Relaxed surfaces of Hf2SnSi (Pmma)

Miller indices refer to the conventional cell with roughly a = 3.9 Å, b = 3.8 Å, c = 10.9 Å. A slab's termination, or an adsorbate's site, needn't be the most stable one. Unless it was free, the lattice is the bulk crystal's, which may come from another functional.

A (001) slab with H added as an adsorbate (HHf16Si8Sn8), relaxed in r2SCAN with the first 16 atoms held:
33
Lattice="0 7.9204 0 -7.5863 -3.9602 0 0 0 23.4622" pbc="T T F"
Sn -3.793 0.99 6.1
Sn 0 0.99 6.1
Sn -3.793 4.95 6.1
Sn 0 4.95 6.1
Hf -5.69 -0.99 7.06
Hf -1.897 -0.99 7.06
Hf -5.69 2.97 7.06
Hf -1.897 2.97 7.06
Hf -3.793 0.99 9.097
Hf 0 0.99 9.097
Hf -3.793 4.95 9.097
Hf 0 4.95 9.097
Si -5.69 -0.99 9.722
Si -1.897 -0.99 9.722
Si -5.69 2.97 9.722
Si -1.897 2.97 9.722
Si -5.69 -2.97 11.234
Si -5.69 0.99 11.234
Si -1.897 0.983 11.26
Si -1.897 4.957 11.26
Hf -3.804 -0.99 11.892
Hf -7.575 2.97 11.892
Hf -3.791 2.97 11.87
Hf -0.003 2.97 11.87
Hf -5.69 -2.97 13.867
Hf -1.897 0.899 13.92
Hf -5.69 0.99 13.867
Hf -1.897 5.041 13.92
H -1.897 -0.99 14.908
Sn -3.744 2.97 14.861
Sn -0.049 2.97 14.861
Sn -3.979 -0.99 14.987
Sn -7.401 2.97 14.987

A (001) slab with H added as an adsorbate (HHf16Si8Sn8), relaxed in r2SCAN with the first 16 atoms held:
33
Lattice="0 7.9204 0 -7.5863 -3.9602 0 0 0 23.4622" pbc="T T F"
Sn -3.793 0.99 6.1
Sn 0 0.99 6.1
Sn -3.793 4.95 6.1
Sn 0 4.95 6.1
Hf -5.69 -0.99 7.06
Hf -1.897 -0.99 7.06
Hf -5.69 2.97 7.06
Hf -1.897 2.97 7.06
Hf -3.793 0.99 9.097
Hf 0 0.99 9.097
Hf -3.793 4.95 9.097
Hf 0 4.95 9.097
Si -5.69 -0.99 9.722
Si -1.897 -0.99 9.722
Si -5.69 2.97 9.722
Si -1.897 2.97 9.722
Si -5.691 0.99 11.236
Si -1.895 4.95 11.236
Si -5.69 -2.97 11.255
Si -1.896 0.99 11.255
Hf -3.793 -0.99 11.888
Hf -3.793 2.97 11.888
Hf 0 2.964 11.877
Hf 0 6.936 11.877
Hf -5.744 -2.97 13.91
Hf -5.621 0.99 13.875
Hf -1.842 0.99 13.91
Hf -1.966 4.95 13.875
Sn -3.793 -0.99 14.915
Sn -3.793 2.97 14.915
Sn 0 3.126 14.914
Sn 0 6.774 14.914
H 0 0.99 14.999
